Relaxed structures: Pnma PtSi(011) on R-3m RbSmSe2(0001)

4 cells of PtSi(011) on 10 of RbSmSe2(0001), with [100] along [5-1-40]; the film is strained by +4.1% and −1.8% in the plane and −0.9% along its normal. The learned potential PET-MAD placed the film on the substrate, for up to three pairs of terminations. DFT then relaxed up to 6 Å on each side of the interface, with the rest of the substrate held and the rest of the film rigid, and the same atoms of each slab alone.

The interface (64 Pt, 30 Rb, 60 Se, 64 Si and 30 Sm atoms), relaxed in r2SCAN+rVV10:
248
Lattice="-2.1445 -11.1431 0 12.867 -7.4287 0 0 0 50.4" pbc="T T F"
Rb 2.123 -11.161 7.034
Rb 10.7 -11.161 7.034
Rb -0.022 -7.447 7.034
Rb 8.556 -7.447 7.034
Rb 6.412 -3.732 7.034
Se 10.719 -16.099 9.132
Se 4.29 -12.382 9.115
Se 8.574 -12.385 9.132
Se 2.146 -8.667 9.115
Se 6.43 -8.67 9.132
Se 10.724 -8.667 9.115
Se 0.001 -4.953 9.115
Se 4.285 -4.956 9.132
Se 8.579 -4.953 9.115
Se 2.141 -1.242 9.132
Sm 8.598 -17.326 10.63
Sm 6.453 -13.611 10.63
Sm 4.309 -9.897 10.63
Sm 2.164 -6.183 10.63
Sm 0.019 -2.468 10.63
Sm 10.7 -13.634 10.658
Sm -0.022 -9.919 10.658
Sm 8.556 -9.919 10.658
Sm 6.411 -6.205 10.658
Sm 4.267 -2.49 10.658
Se 8.578 -14.858 12.179
Se 2.144 -11.143 12.179
Se 6.433 -11.143 12.179
Se 10.723 -11.143 12.179
Se 0 -7.429 12.179
Se 4.289 -7.429 12.179
Se 8.578 -7.429 12.179
Se 2.144 -3.714 12.179
Se 6.434 -3.714 12.179
Se 0 0 12.179
Rb 10.723 -16.096 14.541
Rb 4.289 -12.381 14.541
Rb 8.578 -12.381 14.541
Rb 2.144 -8.667 14.541
Rb 6.433 -8.667 14.541
Rb 10.723 -8.667 14.541
Rb 0 -4.952 14.541
Rb 4.289 -4.952 14.541
Rb 8.578 -4.953 14.541
Rb 2.144 -1.238 14.541
Se 6.434 -13.619 16.904
Se 10.723 -13.619 16.904
Se 0 -9.905 16.904
Se 4.289 -9.905 16.904
Se 8.578 -9.905 16.904
Se 2.144 -6.191 16.904
Se 6.434 -6.191 16.904
Se 10.722 -6.191 16.904
Se 0 -2.476 16.904
Se 4.289 -2.476 16.904
Sm 8.578 -14.858 18.496
Sm 2.144 -11.143 18.496
Sm 6.433 -11.143 18.496
Sm 10.723 -11.143 18.496
Sm 0 -7.429 18.496
Sm 4.289 -7.429 18.496
Sm 8.578 -7.429 18.496
Sm 2.144 -3.714 18.496
Sm 6.434 -3.714 18.496
Sm 0 0 18.496
Se 10.723 -16.096 20.088
Se 4.289 -12.381 20.088
Se 8.578 -12.381 20.088
Se 2.144 -8.667 20.088
Se 6.433 -8.667 20.088
Se 10.723 -8.667 20.088
Se 0 -4.952 20.088
Se 4.289 -4.952 20.088
Se 8.578 -4.953 20.088
Se 2.144 -1.238 20.088
Rb 6.434 -13.619 22.45
Rb 10.723 -13.619 22.45
Rb 0 -9.905 22.45
Rb 4.289 -9.905 22.45
Rb 8.578 -9.905 22.45
Rb 2.144 -6.191 22.45
Rb 6.434 -6.191 22.45
Rb 10.723 -6.191 22.45
Rb 0 -2.476 22.45
Rb 4.289 -2.476 22.45
Se 8.599 -14.878 24.733
Se 6.428 -11.117 24.737
Se 10.754 -11.111 24.745
Se 10.717 -18.562 24.793
Se 2.12 -11.127 24.779
Se 4.308 -7.454 24.783
Se 8.577 -7.469 24.796
Se 0.003 -7.43 24.789
Se 2.16 -3.69 24.766
Se 6.443 -3.721 24.752
Sm 8.601 -12.371 26.25
Sm 4.291 -12.354 26.326
Sm 8.607 -4.975 26.339
Sm 10.714 -16.094 26.416
Sm 2.157 -8.655 26.409
Sm 6.418 -8.7 26.441
Sm 10.75 -8.675 26.44
Sm 4.296 -4.976 26.361
Sm 0.031 -4.914 26.381
Sm 2.099 -1.229 26.41
Se 6.482 -13.593 27.823
Se 8.57 -17.312 27.939
Se 10.71 -13.582 27.872
Se 8.582 -9.984 27.934
Se 2.18 -6.164 27.894
Se 6.465 -6.202 27.924
Se 4.287 -2.486 27.859
Se 4.268 -9.952 27.967
Se -0.008 -9.855 27.976
Se 0.008 -2.486 27.957
Rb 4.36 -14.747 29.901
Rb 1.961 -11.334 30.138
Rb 8.604 -12.605 30.209
Rb 8.678 -7.544 30.156
Rb 0.037 -7.008 30.166
Si 9.328 -15.799 32.491
Si 6.755 -10.518 32.533
Si 10.422 -10.211 32.515
Si 3.493 -9.237 32.531
Si 0.865 -4.018 32.507
Si -0.208 -9.625 32.581
Si 7.864 -4.977 32.613
Si 4.463 -3.74 32.557
Pt 10.387 -17.736 33.491
Pt 7.46 -14.531 33.468
Pt 11.457 -12.173 33.478
Pt 4.48 -11.232 33.488
Pt 8.53 -8.972 33.474
Pt 1.579 -8.037 33.467
Pt 5.572 -5.67 33.509
Pt 2.609 -2.466 33.47
Pt 4.64 -14.175 33.704
Pt 8.619 -11.779 33.721
Pt 1.645 -10.845 33.734
Pt 5.72 -8.605 33.689
Pt -1.247 -7.677 33.688
Pt 9.717 -6.207 33.712
Pt 2.728 -5.279 33.679
Pt -0.191 -2.118 33.685
Si 9.708 -13.813 34.296
Si 2.728 -12.881 34.301
Si 6.375 -12.527 34.302
Si -0.598 -11.611 34.317
Si 10.778 -8.246 34.307
Si 3.813 -7.299 34.311
Si 7.466 -6.97 34.333
Si 0.487 -6.031 34.302
Si 11.003 -16.76 35.539
Si 12.082 -11.188 35.53
Si 5.111 -10.256 35.538
Si 2.818 -3.549 35.541
Si 7.659 -15.608 35.55
Si 8.728 -10.042 35.556
Si 1.756 -9.105 35.553
Si 6.186 -4.687 35.551
Pt 5.797 -14.319 36.437
Pt 9.865 -11.952 36.413
Pt 2.892 -11.019 36.415
Pt 6.868 -8.747 36.435
Pt -0.106 -7.824 36.436
Pt 10.93 -6.382 36.418
Pt 3.963 -5.448 36.411
Pt 0.968 -2.25 36.434
Pt 9.889 -14.789 36.602
Pt 2.916 -13.858 36.601
Pt 6.915 -11.639 36.601
Pt -0.058 -10.713 36.603
Pt 10.959 -9.223 36.608
Pt 3.99 -8.286 36.607
Pt 7.99 -6.064 36.619
Pt 1.017 -5.141 36.599
Si 7.993 -13.587 37.492
Si 11.658 -13.265 37.474
Si 1.021 -12.662 37.491
Si 4.687 -12.335 37.473
Si 9.065 -8.018 37.494
Si 12.727 -7.694 37.474
Si 2.091 -7.087 37.492
Si 5.759 -6.765 37.477
Si 9.182 -16.627 38.575
Si 5.866 -15.338 38.573
Si 10.254 -11.055 38.575
Si 3.285 -10.126 38.575
Si 6.939 -9.767 38.573
Si -0.031 -8.838 38.573
Si 4.357 -4.555 38.575
Si 1.041 -3.266 38.573
Pt 10.919 -15.086 39.447
Pt 3.949 -14.157 39.447
Pt 8.022 -11.755 39.416
Pt 1.052 -10.826 39.416
Pt 11.991 -9.514 39.447
Pt 5.022 -8.585 39.447
Pt 9.094 -6.183 39.416
Pt 2.124 -5.255 39.416
Pt 8.057 -14.649 39.687
Pt 5.086 -11.43 39.687
Pt -1.884 -10.501 39.687
Pt 9.13 -9.077 39.687
Pt 2.16 -8.149 39.687
Pt 6.158 -5.858 39.687
Pt -0.812 -4.93 39.687
Pt 3.232 -2.577 39.687
Si 6.173 -13.382 40.538
Si 9.814 -13.105 40.525
Si 2.845 -12.177 40.525
Si 7.245 -7.81 40.538
Si 10.886 -7.534 40.525
Si 0.275 -6.882 40.538
Si 3.917 -6.605 40.525
Si 1.348 -1.31 40.538
Si 7.406 -16.419 41.693
Si 11.061 -16.128 41.709
Si 8.478 -10.848 41.693
Si 12.133 -10.556 41.709
Si 1.508 -9.919 41.693
Si 5.163 -9.628 41.709
Si 2.581 -4.348 41.693
Si 6.236 -4.056 41.709
Pt 9.175 -14.812 42.425
Pt 6.244 -11.646 42.405
Pt -0.726 -10.718 42.405
Pt 10.247 -9.24 42.425
Pt 3.277 -8.312 42.425
Pt 7.316 -6.074 42.405
Pt 0.347 -5.146 42.405
Pt 4.35 -2.74 42.425
Pt 9.273 -17.72 42.63
Pt 6.321 -14.457 42.65
Pt 10.345 -12.148 42.63
Pt 3.375 -11.219 42.63
Pt 7.393 -8.885 42.65
Pt 0.423 -7.957 42.65
Pt 4.448 -5.648 42.63
Pt 1.495 -2.385 42.65
Si 11.379 -14.159 43.441
Si 4.409 -13.231 43.441
Si 8.098 -12.843 43.411
Si 1.128 -11.914 43.411
Si 12.451 -8.588 43.441
Si 5.481 -7.659 43.441
Si 9.17 -7.271 43.411
Si 2.2 -6.342 43.411

The strained slab of Pnma PtSi(011) alone (64 Pt and 64 Si atoms), relaxed in r2SCAN+rVV10:
128
Lattice="-2.1445 -11.1431 0 12.867 -7.4287 0 0 0 24" pbc="T T F"
Si 9.361 -15.789 6.478
Si 6.794 -10.531 6.513
Si 10.433 -10.217 6.478
Si -0.176 -9.602 6.513
Si 3.463 -9.288 6.478
Si 7.866 -4.959 6.513
Si 0.896 -4.031 6.513
Si 4.536 -3.717 6.478
Pt 7.486 -14.534 7.423
Pt 8.558 -8.962 7.423
Pt 1.588 -8.034 7.423
Pt 2.66 -2.462 7.424
Pt 10.417 -17.738 7.454
Pt 11.49 -12.167 7.454
Pt 4.52 -11.238 7.454
Pt 5.592 -5.667 7.454
Pt 4.662 -14.185 7.644
Pt 8.654 -11.768 7.639
Pt 1.685 -10.84 7.639
Pt 5.734 -8.614 7.644
Pt -1.235 -7.685 7.644
Pt 9.726 -6.197 7.639
Pt 2.757 -5.268 7.639
Pt -0.163 -2.113 7.644
Si 9.73 -13.8 8.265
Si 2.76 -12.872 8.265
Si 6.408 -12.542 8.278
Si -0.562 -11.613 8.278
Si 10.802 -8.229 8.265
Si 3.833 -7.3 8.265
Si 7.48 -6.97 8.279
Si 0.511 -6.042 8.278
Si 11.021 -16.758 9.502
Si 7.66 -15.617 9.498
Si 12.093 -11.186 9.503
Si 5.123 -10.257 9.502
Si 8.732 -10.046 9.498
Si 1.763 -9.117 9.498
Si 6.196 -4.686 9.503
Si 2.835 -3.545 9.498
Pt 5.806 -14.324 10.391
Pt 9.872 -11.949 10.365
Pt 2.902 -11.02 10.365
Pt 6.878 -8.753 10.391
Pt -0.092 -7.824 10.391
Pt 10.944 -6.377 10.365
Pt 3.975 -5.449 10.365
Pt 0.981 -2.253 10.391
Pt 9.898 -14.788 10.562
Pt 2.929 -13.859 10.562
Pt 6.927 -11.643 10.565
Pt -0.042 -10.714 10.565
Pt 10.97 -9.216 10.562
Pt 4.001 -8.288 10.562
Pt 8 -6.071 10.565
Pt 1.03 -5.143 10.565
Si 8.001 -13.594 11.449
Si 11.666 -13.267 11.43
Si 1.031 -12.665 11.449
Si 4.696 -12.338 11.43
Si 9.073 -8.022 11.449
Si 12.738 -7.695 11.43
Si 2.103 -7.094 11.449
Si 5.768 -6.767 11.43
Si 9.19 -16.632 12.53
Si 5.875 -15.343 12.528
Si 10.262 -11.06 12.53
Si 3.293 -10.132 12.53
Si 6.947 -9.772 12.528
Si -0.023 -8.843 12.528
Si 4.365 -4.56 12.53
Si 1.05 -3.272 12.528
Pt 10.927 -15.091 13.403
Pt 3.958 -14.162 13.403
Pt 8.03 -11.76 13.371
Pt 1.06 -10.832 13.371
Pt 12 -9.519 13.403
Pt 5.03 -8.591 13.403
Pt 9.102 -6.189 13.371
Pt 2.133 -5.26 13.371
Pt 8.066 -14.654 13.642
Pt 5.094 -11.435 13.643
Pt -1.876 -10.506 13.643
Pt 9.138 -9.082 13.642
Pt 2.168 -8.154 13.642
Pt 6.166 -5.863 13.643
Pt -0.804 -4.935 13.643
Pt 3.241 -2.582 13.642
Si 6.181 -13.387 14.493
Si 9.823 -13.11 14.481
Si 2.853 -12.182 14.481
Si 7.253 -7.816 14.493
Si 10.895 -7.539 14.481
Si 0.284 -6.887 14.493
Si 3.925 -6.61 14.481
Si 1.356 -1.315 14.493
Si 7.414 -16.424 15.648
Si 8.486 -10.853 15.648
Si 1.517 -9.924 15.648
Si 2.589 -4.353 15.648
Si 11.069 -16.133 15.664
Si 12.141 -10.562 15.664
Si 5.172 -9.633 15.664
Si 6.244 -4.061 15.664
Pt 9.183 -14.817 16.381
Pt 6.253 -11.651 16.36
Pt -0.717 -10.723 16.36
Pt 10.256 -9.245 16.381
Pt 3.286 -8.317 16.381
Pt 7.325 -6.08 16.36
Pt 0.355 -5.151 16.36
Pt 4.358 -2.745 16.381
Pt 9.281 -17.725 16.585
Pt 6.329 -14.462 16.605
Pt 10.353 -12.153 16.585
Pt 3.384 -11.225 16.585
Pt 7.401 -8.891 16.605
Pt 0.432 -7.962 16.605
Pt 4.456 -5.653 16.585
Pt 1.504 -2.39 16.605
Si 11.387 -14.165 17.396
Si 4.418 -13.236 17.396
Si 8.106 -12.848 17.366
Si 1.136 -11.919 17.366
Si 12.46 -8.593 17.396
Si 5.49 -7.665 17.396
Si 9.178 -7.276 17.366
Si 2.209 -6.348 17.366
